Relaxed point defects in Sr4P2O (I4/mmm)

Each is one defect in a periodic cell, named by the atoms that it adds and removes. Nearby atoms may have rearranged, and its site needn't be the most stable one. Unless it was free, the lattice is the bulk crystal's, which may come from another functional.

One interstitial P atom (O8P17Sr32, charge +2, atomic moments summing to 0.4 μB), loosely relaxed in r2SCAN+rVV10:
57
Lattice="-9.5703 0 0 0 -9.5703 0 -4.7852 -4.7852 15.9387" pbc="T T T"
Sr -9.545 -2.382 0.131
O -9.554 -9.525 0.268
Sr -4.697 -7.095 0.314
O -4.704 -9.583 0.38
P -1.903 -7.049 2.005
P -7.109 -7.075 2.218
P -2.4 -3.156 2.194
P -7.253 -2.311 2.19
P -2.873 -5.264 2.73
Sr -5.082 -9.742 2.843
Sr -9.305 -9.26 2.777
Sr -9.363 -4.904 2.871
Sr -5.512 -4.529 3.198
Sr -2.615 -7.094 5.236
Sr -7.009 -7.247 5.343
Sr -2.218 -2.53 5.251
Sr -7.523 -2.223 5.336
P -9.608 -9.583 5.79
P -4.823 -9.495 5.814
P -9.535 -4.713 5.823
P -4.808 -4.864 5.965
Sr -9.589 -7.156 7.781
Sr -4.807 -2.369 7.758
O -7.215 -11.93 7.929
Sr -2.407 -9.562 7.882
O -2.41 -7.166 7.882
O -2.4 -2.393 7.853
O -7.187 -7.166 7.964
Sr -11.981 -4.78 8.045
Sr -7.194 -4.761 7.968
Sr -7.193 -9.549 8.088
Sr -9.599 -11.956 8.221
Sr -4.79 -7.163 8.199
P -4.768 -9.642 10.104
P -9.606 -9.474 10.087
P -9.58 -4.849 10.111
P -4.794 -4.688 10.122
Sr -6.929 -11.98 10.767
Sr -12.196 -11.924 10.765
Sr -11.711 -7.2 10.751
Sr -7.417 -7.131 10.772
Sr -4.725 -4.952 13.035
Sr -9.579 -4.603 13.035
Sr -9.597 -9.898 13.068
Sr -4.689 -9.219 13.074
P -7.199 -12.079 13.755
P -11.82 -12.041 13.752
P -11.962 -7.072 13.778
P -7.065 -7.045 13.806
O -9.541 -9.593 15.496
Sr -14.201 -11.929 15.624
Sr -7.12 -9.618 15.589
O -4.711 -9.533 15.582
Sr -7.14 -14.276 15.809
Sr -11.903 -9.538 15.776
Sr -9.509 -7.221 15.795
Sr -11.898 -4.776 15.867

One interstitial P atom (O8P17Sr32, charge +4, atomic moments summing to 0.5 μB), relaxed in r2SCAN+rVV10:
57
Lattice="-9.5703 0 0 0 -9.5703 0 -4.7852 -4.7852 15.9387" pbc="T T T"
Sr -7.059 -4.788 0.017
Sr -4.675 -7.174 0.169
Sr -9.404 -2.42 0.182
O -9.513 -4.83 0.408
O -4.604 -4.749 0.412
P -6.987 -7.147 2.202
P -7.008 -2.353 2.169
P -2.079 -7.681 2.423
P -2.209 -1.801 2.446
Sr -8.87 -9.489 2.579
Sr -4.971 -9.638 2.913
Sr -9.32 -5.101 2.888
Sr -5.012 -4.633 2.86
P -2.028 -9.533 3.666
P -10.13 -9.547 5.333
Sr -6.928 -7.086 5.31
Sr -7.318 -2.487 5.255
Sr -2.671 -6.988 5.37
Sr -2.362 -2.695 5.365
P -4.976 -9.488 5.875
P -4.823 -4.777 5.867
P -9.633 -4.75 5.865
Sr -9.622 -7.159 7.805
O -7.272 -2.36 7.783
Sr -2.536 -9.576 7.929
O -7.23 -7.186 7.869
Sr -4.851 -2.416 7.878
O -2.437 -2.404 7.927
O -2.452 -7.171 7.965
Sr -7.241 -4.775 8.034
Sr -7.118 -9.569 8.137
Sr -9.621 -12.025 8.203
Sr -4.838 -7.139 8.244
Sr -12.014 -4.789 8.184
P -9.611 -9.518 10.025
P -4.819 -9.641 10.147
P -9.574 -4.859 10.164
P -4.863 -4.71 10.183
Sr -12.154 -11.944 10.819
Sr -11.741 -7.209 10.786
Sr -7.371 -7.138 10.845
Sr -6.961 -11.988 10.89
Sr -9.555 -9.71 13.019
Sr -4.694 -9.403 13.057
Sr -4.724 -5.045 13.139
Sr -9.424 -4.548 13.155
P -11.772 -11.866 13.801
P -11.908 -7.282 13.809
P -7.103 -11.894 13.892
P -7.014 -7.235 13.891
Sr -11.797 -4.794 15.66
Sr -14.163 -11.97 15.76
Sr -7.064 -9.575 15.821
Sr -9.49 -7.153 15.841
O -9.43 -4.76 15.763
O -14.17 -4.799 15.918
Sr -7.032 -4.775 15.898

One interstitial P atom (O8P17Sr32, charge -2, atomic moments summing to 0.3 μB), loosely relaxed in r2SCAN+rVV10:
57
Lattice="-9.5703 0 0 0 -9.5703 0 -4.7852 -4.7852 15.9387" pbc="T T T"
Sr -7.174 -0.326 0.082
Sr -4.46 -2.464 0.334
Sr -0.294 -2.464 0.369
P -7.133 -7.266 2.129
P -2.472 -7.258 2.119
P -7.148 -2.582 2.172
P -2.386 -1.401 2.345
P -2.365 -3.616 2.374
Sr -4.773 -9.298 2.908
Sr -9.636 -9.219 2.908
Sr -9.37 -5.082 2.909
Sr -4.961 -5.056 2.855
Sr -2.379 -2.508 5.096
Sr -7.206 -2.305 5.143
Sr -7.326 -7.323 5.235
Sr -2.249 -6.952 5.153
P -9.501 -9.65 5.897
P -4.903 -9.626 5.875
P -4.776 -4.797 5.858
P -9.552 -4.744 5.91
Sr -2.403 -9.593 7.799
Sr -4.788 -7.205 7.882
O -2.389 -7.191 7.927
Sr -7.169 -4.81 7.883
Sr -9.574 -7.208 8.039
O -7.186 -7.208 8.001
Sr -9.571 -2.412 8.019
Sr -4.788 -2.421 7.964
O -11.97 -11.971 8.121
O -7.174 -12 8.142
Sr -7.176 -9.607 8.128
Sr -11.964 -4.793 8.092
P -9.637 -9.562 10.126
P -4.733 -9.559 10.113
P -4.815 -4.858 10.127
P -9.527 -4.848 10.132
Sr -12.003 -7.337 10.702
Sr -7.17 -12.172 10.753
Sr -11.97 -11.832 10.752
Sr -7.14 -7.073 10.759
Sr -9.476 -9.474 13.157
Sr -4.868 -9.486 13.168
Sr -9.717 -4.969 13.176
Sr -4.652 -4.949 13.19
P -11.97 -12.064 13.722
P -7.154 -11.997 13.689
P -11.966 -7.207 13.687
P -7.166 -7.239 13.815
Sr -7.177 -14.181 15.741
O -9.578 -9.618 15.678
O -4.765 -9.619 15.679
O -9.6 -4.872 15.707
O -4.754 -4.853 15.736
Sr -14.136 -12.02 15.809
Sr -9.766 -12.03 15.791
Sr -7.17 -9.927 15.843
Sr -11.957 -9.396 15.782

One interstitial Sr atom (O8P16Sr33, charge +2), relaxed in r2SCAN+rVV10:
57
Lattice="-9.5703 0 0 0 -9.5703 0 -4.7852 -4.7852 15.9387" pbc="T T T"
Sr -7.114 -9.569 0.022
O -9.508 -9.541 0.048
Sr -7.111 -4.755 0.017
O -4.685 -4.766 0.038
O -4.724 -9.571 0.09
Sr -4.765 -7.168 0.128
Sr -9.495 -2.372 0.123
P -2.348 -7.177 2.086
P -2.306 -2.358 2.095
P -7.238 -7.148 2.185
P -7.022 -2.381 2.19
Sr -10.001 -4.933 2.587
Sr -4.208 -4.615 2.589
Sr -4.622 -9.785 2.707
Sr -9.609 -9.342 2.702
Sr -7.107 -4.767 3.941
Sr -2.557 -7.265 5.178
Sr -2.096 -2.279 5.178
Sr -6.964 -7.666 5.29
Sr -7.282 -1.875 5.294
P -4.727 -4.882 5.685
P -9.49 -4.658 5.683
P -4.714 -9.586 5.786
P -9.532 -9.53 5.778
Sr -4.717 -2.43 7.732
Sr -9.513 -7.159 7.751
O -7.11 -7.196 7.848
O -2.345 -7.162 7.793
Sr -11.873 -4.77 7.845
Sr -7.14 -4.769 7.847
O -11.887 -2.377 7.811
O -7.119 -11.911 7.868
Sr -11.924 -9.554 7.989
Sr -9.508 -11.918 8.115
Sr -4.723 -7.137 8.095
Sr -7.086 -9.553 8.273
P -9.515 -4.805 10.05
P -4.665 -9.634 10.096
P -9.555 -9.454 10.083
P -4.713 -4.732 10.055
Sr -12.106 -11.993 10.723
Sr -11.709 -7.119 10.727
Sr -6.886 -12.055 10.765
Sr -7.33 -7.054 10.772
Sr -9.613 -9.779 13.043
Sr -4.61 -9.328 13.064
Sr -4.675 -4.961 13.107
Sr -9.558 -4.576 13.092
P -7.205 -12 13.72
P -7.032 -7.115 13.728
P -11.859 -11.952 13.756
P -11.927 -7.15 13.761
Sr -7.117 -9.571 15.542
Sr -14.279 -11.947 15.706
Sr -9.493 -7.164 15.71
Sr -7.118 -4.754 15.817
O -14.325 -9.556 15.932

One interstitial Sr atom (O8P16Sr33, charge +1, atomic moments summing to 0.3 μB), relaxed in r2SCAN+rVV10:
57
Lattice="-9.5703 0 0 0 -9.5703 0 -4.7852 -4.7852 15.9387" pbc="T T T"
Sr -7.116 -9.566 0.037
O -4.73 -9.566 0.035
Sr -7.113 -4.755 0.047
O -4.689 -4.771 -0.001
Sr -4.757 -7.167 0.138
Sr -9.501 -2.372 0.133
P -2.34 -7.209 2.072
P -2.313 -2.322 2.08
P -7.201 -7.166 2.183
P -7.056 -2.369 2.188
Sr -10.037 -4.885 2.642
Sr -4.179 -4.651 2.636
Sr -4.653 -9.752 2.712
Sr -9.577 -9.368 2.715
Sr -7.109 -4.77 3.918
Sr -2.527 -7.231 5.148
Sr -2.132 -2.31 5.149
Sr -6.957 -7.658 5.268
Sr -7.287 -1.884 5.27
P -4.768 -4.892 5.704
P -9.456 -4.642 5.701
P -4.696 -9.587 5.783
P -9.547 -9.529 5.781
Sr -9.509 -7.153 7.745
Sr -4.72 -2.427 7.731
O -11.907 -7.157 7.832
Sr -11.878 -4.77 7.793
Sr -7.133 -4.771 7.842
O -7.112 -11.917 7.933
O -7.114 -7.195 7.91
O -11.895 -2.383 7.852
Sr -11.916 -9.555 7.968
Sr -9.508 -11.923 8.097
Sr -4.72 -7.148 8.086
Sr -7.091 -9.555 8.269
P -4.663 -9.633 10.097
P -9.555 -9.459 10.089
P -9.523 -4.787 10.062
P -4.706 -4.753 10.067
Sr -6.897 -12.067 10.744
Sr -12.088 -12.009 10.7
Sr -11.72 -7.102 10.703
Sr -7.318 -7.043 10.751
Sr -9.623 -9.764 13.052
Sr -4.605 -9.345 13.07
Sr -4.676 -4.945 13.118
Sr -9.559 -4.59 13.104
P -7.2 -11.996 13.715
P -7.041 -7.116 13.721
P -11.876 -11.953 13.752
P -11.909 -7.152 13.754
Sr -7.117 -9.57 15.548
Sr -14.288 -11.942 15.743
Sr -9.486 -7.167 15.739
Sr -7.117 -4.757 15.839
O -14.287 -14.331 15.925
O -14.322 -9.548 15.882

O in place of one P atom (O9P15Sr32, charge +1), relaxed in r2SCAN+rVV10:
56
Lattice="-9.5703 0 0 0 -9.5703 0 -4.7852 -4.7852 15.9387" pbc="T T T"
O -9.57 -4.78 0.034
O -4.784 -0.015 0.015
Sr -7.209 -9.583 0.07
Sr -2.359 -9.587 0.075
Sr -4.782 -7.203 0.143
O -4.785 -4.79 0.141
Sr -9.566 -2.357 0.272
P -7.268 -7.226 2.228
P -2.3 -7.225 2.222
P -7.126 -2.396 2.19
P -2.441 -2.397 2.195
Sr -9.572 -4.955 2.744
Sr -4.784 -4.638 2.661
Sr -4.787 -9.747 2.787
Sr -9.562 -9.236 3.486
Sr -6.855 -6.974 5.202
Sr -2.717 -6.974 5.191
Sr -7.098 -2.758 5.172
Sr -2.475 -2.752 5.179
P -4.788 -9.465 5.778
P -4.785 -4.762 5.788
P -9.572 -4.672 5.751
O -9.574 -9.01 5.99
Sr -11.559 -9.56 7.536
Sr -7.582 -9.56 7.532
Sr -9.568 -6.968 7.656
O -7.213 -2.376 7.694
O -2.353 -2.376 7.69
O -7.158 -7.182 7.808
O -2.409 -7.182 7.804
Sr -4.783 -11.672 7.924
Sr -6.982 -4.786 8.105
Sr -2.585 -4.788 8.104
Sr -4.782 -7.445 8.182
Sr -9.569 -2.695 8.196
P -9.569 -9.625 10.008
P -9.57 -4.951 10.11
P -4.786 -4.651 10.128
P -4.786 -9.619 10.222
Sr -11.765 -7.324 10.744
Sr -7.385 -7.324 10.738
Sr -12.14 -11.842 10.848
Sr -6.987 -11.843 10.852
Sr -9.571 -9.739 13.139
Sr -4.786 -9.363 13.236
Sr -4.788 -5.045 13.157
Sr -9.572 -4.651 13.161
P -11.868 -11.93 13.823
P -7.27 -11.936 13.82
P -11.966 -7.238 13.765
P -7.179 -7.239 13.76
O -4.785 -4.827 15.602
Sr -4.785 -12.013 15.827
Sr -9.574 -7.177 15.756
Sr -11.968 -9.579 15.921
Sr -7.172 -9.575 15.918

O in place of one Sr atom (O9P16Sr31, charge -2), loosely relaxed in r2SCAN+rVV10:
56
Lattice="-9.5703 0 0 0 -9.5703 0 -4.7852 -4.7852 15.9387" pbc="T T T"
O -4.782 -0.041 0.006
O -0.021 -9.576 0.072
Sr -7.241 -9.414 0.058
Sr -9.566 -2.404 0.073
Sr -2.282 -5.102 0.184
P -7.081 -2.506 2.083
P -2.462 -2.525 2.077
P -2.823 -7.334 2.239
P -6.974 -7.177 2.185
Sr -9.735 -9.01 2.534
Sr -4.713 -9.761 2.689
O -1.258 -6.785 2.738
Sr -9.251 -4.954 2.654
Sr -4.937 -4.754 2.753
Sr -2.232 -2.496 5.006
Sr -7.3 -2.205 5.036
Sr -2.274 -6.898 5.081
Sr -7.034 -7.413 5.161
P -9.514 -9.564 5.698
P -4.856 -9.646 5.792
P -4.659 -4.766 5.798
P -9.558 -4.672 5.761
Sr -2.388 -9.541 7.728
O -2.34 -7.144 7.748
Sr -7.163 -4.79 7.749
O -7.119 -7.192 7.767
Sr -9.536 -11.907 7.937
Sr -9.522 -7.199 7.936
Sr -4.723 -7.13 7.921
Sr -4.749 -2.426 7.851
O -7.144 -11.972 8.067
O -11.928 -11.929 8.062
Sr -7.097 -9.574 8.099
Sr -11.884 -4.763 8.072
P -9.44 -4.824 10.041
P -9.603 -9.518 10.052
P -4.702 -9.522 10.114
P -4.785 -4.813 10.113
Sr -7.139 -12.179 10.675
Sr -11.952 -11.739 10.665
Sr -12.007 -7.33 10.813
Sr -7.061 -7.026 10.798
Sr -9.359 -9.601 13.135
Sr -9.717 -4.822 13.079
Sr -4.958 -9.714 13.288
Sr -4.624 -4.581 13.263
P -11.825 -12.06 13.628
P -7.251 -11.983 13.658
P -7.14 -7.244 13.759
P -11.975 -7.104 13.782
Sr -12.017 -9.828 15.745
O -9.533 -9.632 15.718
Sr -7.138 -4.718 15.714
Sr -9.583 -12.002 15.806
Sr -9.561 -7.249 15.84
O -4.766 -9.548 15.862

O in place of one Sr atom (O9P16Sr31, charge -4), relaxed in r2SCAN+rVV10:
56
Lattice="-9.5703 0 0 0 -9.5703 0 -4.7852 -4.7852 15.9387" pbc="T T T"
Sr -7.038 -4.796 0.045
Sr -9.489 -7.202 0.07
Sr -9.486 -2.382 0.08
O -4.64 -9.577 0.259
Sr -2.189 -9.578 1.085
P -2.248 -6.688 1.957
P -2.248 -2.9 1.962
P -6.959 -7.052 2.11
P -6.963 -2.532 2.105
Sr -9.644 -4.795 2.78
Sr -4.57 -4.787 2.793
Sr -5.171 -9.581 2.854
O -2.896 -9.582 3.365
Sr -2.337 -7.788 4.651
Sr -2.324 -1.801 4.655
Sr -7.295 -7.139 5.08
Sr -7.306 -2.43 5.075
P -9.435 -4.779 5.813
P -4.978 -4.783 5.81
P -9.585 -9.571 5.909
P -4.994 -9.567 5.919
Sr -2.452 -4.785 7.577
Sr -4.8 -7.196 7.874
Sr -9.613 -7.146 7.944
Sr -4.801 -2.37 7.867
Sr -7.265 -9.569 7.953
Sr -9.613 -2.419 7.955
O -7.203 -11.963 8.134
O -7.203 -7.173 8.125
Sr -7.169 -4.783 8.072
O -11.992 -12.001 8.196
Sr -11.965 -9.569 8.161
O -11.992 -7.138 8.199
P -9.545 -9.562 10.112
P -4.839 -9.572 10.116
P -9.6 -4.785 10.138
P -4.771 -4.784 10.12
Sr -11.989 -12.248 10.721
Sr -7.127 -11.835 10.715
Sr -7.135 -7.305 10.711
Sr -11.975 -6.898 10.719
Sr -9.678 -9.573 13.105
Sr -4.471 -9.56 13.124
Sr -9.276 -4.79 13.183
Sr -5.053 -4.793 13.267
P -7.115 -12.03 13.693
P -7.106 -7.138 13.684
P -11.826 -11.986 13.769
P -11.833 -7.166 13.771
O -14.193 -9.577 15.597
O -9.474 -9.576 15.598
Sr -7.05 -9.578 15.578
O -4.759 -4.793 15.713
Sr -9.351 -11.981 15.916
Sr -9.353 -7.174 15.914
Sr -11.909 -4.79 15.929

O in place of one Sr atom (O9P16Sr31, charge -3, atomic moments summing to 0.5 μB), loosely relaxed in r2SCAN+rVV10:
56
Lattice="-9.5703 0 0 0 -9.5703 0 -4.7852 -4.7852 15.9387" pbc="T T T"
Sr -7.15 -9.575 0.031
Sr -9.492 -7.186 0.044
Sr -7.058 -4.788 0.001
Sr -9.497 -2.394 0.041
O -4.65 -9.574 0.302
Sr -2.211 -9.569 0.962
P -2.288 -6.521 1.982
P -2.287 -3.057 1.991
P -6.992 -7.028 2.118
P -6.996 -2.548 2.115
Sr -9.458 -4.79 2.829
Sr -5.155 -9.576 2.871
Sr -4.737 -4.79 2.863
O -2.814 -9.578 3.24
Sr -2.305 -7.808 4.669
Sr -2.295 -1.777 4.672
Sr -7.296 -7.177 5.149
Sr -7.292 -2.398 5.151
P -9.429 -4.783 5.826
P -4.972 -4.786 5.839
P -9.556 -9.569 5.911
P -4.922 -9.574 5.9
Sr -2.428 -4.787 7.565
Sr -4.782 -7.186 7.875
Sr -4.782 -2.387 7.877
Sr -7.225 -9.572 7.96
Sr -9.604 -7.163 7.958
Sr -9.603 -2.408 7.953
O -7.19 -11.964 8.111
O -7.19 -7.179 8.103
Sr -7.169 -4.786 8.071
O -11.979 -12.006 8.21
Sr -11.962 -9.571 8.158
O -11.98 -7.137 8.214
P -9.516 -9.569 10.104
P -4.838 -9.573 10.117
P -9.59 -4.787 10.145
P -4.771 -4.786 10.136
Sr -11.979 -12.26 10.728
Sr -7.131 -11.845 10.734
Sr -7.121 -7.298 10.732
Sr -11.982 -6.89 10.727
Sr -9.721 -9.569 13.068
Sr -4.45 -9.571 13.092
Sr -9.303 -4.795 13.183
Sr -5.024 -4.787 13.26
P -7.131 -12.062 13.724
P -7.125 -7.097 13.717
P -11.851 -11.997 13.778
P -11.855 -7.151 13.781
O -9.498 -9.574 15.541
Sr -7.073 -9.577 15.468
O -14.212 -9.576 15.559
O -4.775 -4.79 15.742
Sr -9.41 -11.965 15.895
Sr -9.404 -7.184 15.898

P in place of one O atom (O7P17Sr32, charge -1), loosely relaxed in r2SCAN+rVV10:
56
Lattice="-9.5703 0 0 0 -9.5703 0 -4.7852 -4.7852 15.9387" pbc="T T T"
P -9.541 -9.582 0.044
Sr -7.166 -4.505 0.005
Sr -5.089 -7.197 0.321
O -4.777 -9.623 0.422
Sr -0.265 -2.565 0.65
P -7.111 -2.443 2.22
P -2.484 -7.107 2.254
P -7.316 -6.877 2.256
P -2.613 -2.658 2.336
Sr -4.752 -9.919 2.833
Sr -9.458 -9.109 2.828
Sr -4.849 -4.687 2.866
Sr -9.711 -5.067 2.953
Sr -2.702 -7.216 5.232
Sr -6.919 -7.136 5.218
Sr -7.414 -2.425 5.173
Sr -2.173 -2.394 5.228
P -9.581 -9.64 5.828
P -4.801 -9.518 5.856
P -4.808 -4.851 5.875
P -9.568 -4.718 5.872
Sr -9.579 -7.175 7.718
Sr -4.788 -2.399 7.763
Sr -7.195 -9.574 7.905
O -2.404 -7.189 7.941
O -7.175 -11.958 7.993
Sr -11.958 -9.58 7.967
O -7.188 -7.183 7.964
Sr -7.17 -4.783 8.007
Sr -2.413 -4.788 7.978
O -2.394 -2.396 7.961
Sr -9.571 -11.981 8.183
Sr -4.797 -7.172 8.195
P -9.578 -4.893 10.026
P -4.776 -9.594 10.109
P -9.563 -9.54 10.081
P -4.775 -4.7 10.085
Sr -6.917 -11.86 10.712
Sr -11.708 -7.22 10.694
Sr -7.459 -7.249 10.707
Sr -12.185 -11.931 10.777
Sr -9.435 -4.615 12.927
Sr -4.846 -5.087 13.079
Sr -9.584 -9.746 13.166
Sr -4.865 -9.095 13.152
P -7.183 -11.901 13.649
P -11.776 -7.322 13.605
P -11.627 -12.104 13.691
P -7.213 -7.12 13.696
Sr -13.963 -11.773 15.468
O -4.8 -9.466 15.59
Sr -11.734 -5.193 15.632
Sr -7.351 -13.955 15.823
Sr -7.188 -9.843 15.904
O -9.575 -9.613 15.861
Sr -9.269 -7.227 15.85

P in place of one Sr atom (O8P17Sr31, charge +1), loosely relaxed in r2SCAN+rVV10:
56
Lattice="-9.5703 0 0 0 -9.5703 0 -4.7852 -4.7852 15.9387" pbc="T T T"
Sr -4.522 -7.181 0.014
O -0.206 -5.13 0.007
Sr -2.559 -4.428 0.013
Sr -9.394 -2.521 0.04
O -0.02 -0.254 0.009
P -1.972 -7.048 1.82
P -7.262 -2.478 2.202
P -2.482 -2.36 2.169
P -6.859 -7.165 2.29
Sr -9.525 -9.496 2.651
Sr -4.967 -9.766 2.757
Sr -4.949 -4.638 2.808
Sr -9.44 -4.879 2.865
Sr -7.067 -7.241 5.244
Sr -2.452 -7.187 5.167
Sr -2.312 -2.362 5.153
Sr -7.329 -2.344 5.182
P -9.552 -9.596 5.753
P -4.777 -9.577 5.779
P -4.769 -4.789 5.814
P -9.559 -4.73 5.826
O -2.394 -7.175 7.728
Sr -11.942 -9.567 7.947
Sr -9.565 -7.17 7.906
O -7.165 -7.176 7.911
Sr -2.393 -4.782 7.938
Sr -4.778 -2.383 7.888
O -11.956 -11.96 8.008
Sr -7.178 -9.566 8.024
Sr -4.778 -7.178 8.017
Sr -7.16 -4.783 7.954
Sr -9.566 -11.963 8.056
O -7.167 -11.962 8.184
P -4.766 -9.573 10.101
P -9.57 -9.513 10.113
P -9.563 -4.827 10.141
P -4.779 -4.791 10.175
Sr -11.998 -11.985 10.691
Sr -11.982 -7.158 10.741
Sr -7.233 -7.117 10.75
Sr -7.088 -11.998 10.75
Sr -4.77 -9.517 13.049
Sr -9.716 -9.49 13.121
Sr -9.765 -4.916 13.178
Sr -4.739 -4.779 13.274
P -11.637 -11.973 13.634
P -12.069 -7.268 13.734
P -7.214 -7.17 13.753
P -6.75 -11.826 14.106
Sr -12.147 -13.849 15.931
P -5.403 -11.581 15.931
Sr -12.062 -10.049 15.899
O -9.684 -9.572 15.893
Sr -9.974 -7.159 15.92
Sr -7.173 -4.99 15.924
O -9.659 -4.778 15.894

P in place of one Sr atom (O8P17Sr31, charge +3), loosely relaxed in r2SCAN+rVV10:
56
Lattice="-9.5703 0 0 0 -9.5703 0 -4.7852 -4.7852 15.9387" pbc="T T T"
Sr -9.4 -7.257 0.145
Sr -9.407 -2.333 0.126
Sr -7.171 -9.581 0.324
O -9.491 -4.794 0.367
O -4.606 -4.795 0.359
P -6.933 -2.497 2.142
P -6.93 -7.093 2.152
P -2.14 -7.793 2.342
P -2.137 -1.8 2.346
Sr -4.823 -9.573 2.835
Sr -9.065 -4.784 2.85
Sr -5.087 -4.795 2.814
P -1.444 -9.583 3.258
P -10.017 -9.564 5.117
Sr -7.269 -7.413 5.136
Sr -7.251 -2.186 5.134
Sr -2.447 -6.898 5.261
Sr -2.453 -2.676 5.279
P -4.977 -9.58 5.82
P -9.702 -4.784 5.792
P -4.73 -4.782 5.791
O -7.275 -7.24 7.673
Sr -7.205 -4.791 7.687
O -7.271 -2.343 7.697
Sr -2.53 -9.572 7.764
O -2.436 -7.178 7.824
O -2.434 -2.397 7.843
Sr -4.865 -7.156 7.9
Sr -4.864 -2.421 7.915
Sr -9.613 -7.069 8.054
Sr -9.609 -2.508 8.051
Sr -7.111 -9.574 8.247
Sr -2.485 -4.79 8.18
P -9.685 -9.574 9.952
P -4.743 -9.573 10.113
P -9.522 -4.786 10.149
P -4.912 -4.793 10.102
Sr -12.009 -11.77 10.734
Sr -12.022 -7.375 10.739
Sr -7.141 -12.243 10.878
Sr -7.13 -6.917 10.883
Sr -9.42 -9.578 12.969
Sr -4.811 -9.585 13.113
Sr -4.417 -4.776 13.145
Sr -9.861 -4.792 13.183
P -11.883 -11.913 13.759
P -11.886 -7.241 13.769
P -7.1 -11.829 13.859
P -7.108 -7.344 13.864
O -4.681 -4.793 15.527
Sr -7.09 -4.794 15.642
Sr -11.859 -9.581 15.815
O -9.556 -4.795 15.81
Sr -9.554 -11.973 15.857
Sr -7.059 -9.59 15.886
Sr -9.552 -7.188 15.857

P in place of one Sr atom (O8P17Sr31, charge -1), relaxed in r2SCAN+rVV10:
56
Lattice="-9.5703 0 0 0 -9.5703 0 -4.7852 -4.7852 15.9387" pbc="T T T"
Sr -2.413 -4.797 0.02
Sr -2.3 -9.57 0.138
Sr -9.589 -7.236 0.207
O -4.813 -4.717 0.195
O -4.813 -9.558 0.373
Sr -7.353 -9.623 0.488
P -2.5 -7.027 2.149
P -7.441 -2.669 2.071
P -1.96 -2.476 2.086
P -7.091 -7.039 2.165
P -9.453 -1.6 2.709
Sr -4.649 -9.116 2.835
Sr -4.914 -4.944 2.801
Sr -9.501 -4.812 2.789
Sr -7.484 -2.093 5.05
Sr -7.457 -7.407 5.121
Sr -2.178 -7.106 5.146
Sr -2.08 -2.329 5.092
P -4.921 -9.55 5.784
P -9.596 -4.786 5.822
P -4.693 -4.763 5.788
P -9.608 -9.475 6.019
Sr -4.812 -7.129 7.803
Sr -7.176 -4.757 7.763
Sr -4.806 -2.382 7.794
Sr -2.452 -9.534 7.906
O -2.407 -11.924 7.999
Sr -2.416 -4.75 8.012
Sr -9.585 -11.915 8.069
O -7.195 -11.944 8.069
Sr -7.199 -9.538 8.145
O -7.189 -7.134 8.12
O -2.426 -7.146 8.07
Sr -9.591 -7.15 8.165
P -9.675 -9.57 10.135
P -4.783 -9.546 10.13
P -4.813 -4.753 10.075
P -9.548 -4.72 10.13
Sr -7.157 -12.131 10.707
Sr -11.991 -11.826 10.693
Sr -12.12 -7.266 10.734
Sr -7.039 -6.97 10.743
Sr -4.955 -9.799 13.145
Sr -9.486 -9.489 13.069
Sr -9.684 -4.801 13.097
Sr -4.576 -4.573 13.121
P -11.934 -11.958 13.748
P -7.235 -11.952 13.784
P -7.328 -7.192 13.783
P -11.854 -7.121 13.765
O -4.772 -4.745 15.466
Sr -4.789 -7.165 15.61
O -4.805 -9.63 15.71
Sr -9.608 -11.962 15.826
Sr -11.984 -9.611 15.766
Sr -9.627 -7.123 15.889

P in place of one Sr atom (O8P17Sr31, charge -3), relaxed in r2SCAN+rVV10:
56
Lattice="-9.5703 0 0 0 -9.5703 0 -4.7852 -4.7852 15.9387" pbc="T T T"
O -4.757 -9.565 0.07
Sr -7.292 -9.351 0.068
Sr -7.274 -4.984 0.082
O -4.75 -4.78 0.102
Sr -4.86 -7.173 0.225
O -9.564 -9.645 0.372
O -9.556 -4.71 0.353
Sr -9.675 -2.391 0.37
P -7.026 -2.386 2.169
P -7.114 -7.179 2.31
P -2.498 -7.175 2.263
P -2.482 -2.388 2.261
Sr -4.707 -9.734 2.708
Sr -9.636 -9.207 2.715
Sr -9.639 -5.16 2.703
Sr -4.709 -4.614 2.712
Sr -7.391 -2.392 5.083
Sr -6.924 -7.177 5.218
Sr -2.638 -7.176 5.217
Sr -2.145 -2.395 5.156
P -9.551 -4.699 5.845
P -9.556 -9.661 5.852
P -4.763 -9.52 5.86
P -4.764 -4.832 5.86
Sr -9.547 -7.177 7.794
Sr -4.776 -2.393 7.824
O -7.152 -7.178 7.948
Sr -11.934 -9.58 7.988
Sr -7.168 -9.58 8.009
O -11.949 -7.179 7.956
Sr -11.933 -4.779 7.988
Sr -7.169 -4.777 8.014
O -11.957 -11.964 8.131
O -7.153 -11.963 8.102
Sr -9.549 -11.966 8.246
Sr -4.769 -7.18 8.155
P -4.741 -9.568 10.121
P -9.558 -9.434 10.108
P -9.565 -4.924 10.117
P -4.748 -4.791 10.107
Sr -11.747 -7.175 10.714
Sr -12.267 -11.973 10.819
Sr -7.348 -7.182 10.818
Sr -6.909 -11.951 10.893
Sr -4.628 -5.076 13.117
Sr -9.757 -9.63 13.172
Sr -4.585 -9.315 13.178
Sr -9.749 -4.724 13.219
P -7.994 -11.961 13.595
P -5.737 -11.966 13.684
P -11.721 -11.949 13.739
P -11.909 -7.162 13.782
P -6.993 -7.185 13.807
Sr -6.987 -13.938 15.708
Sr -6.993 -9.981 15.705
Sr -9.421 -7.175 15.884
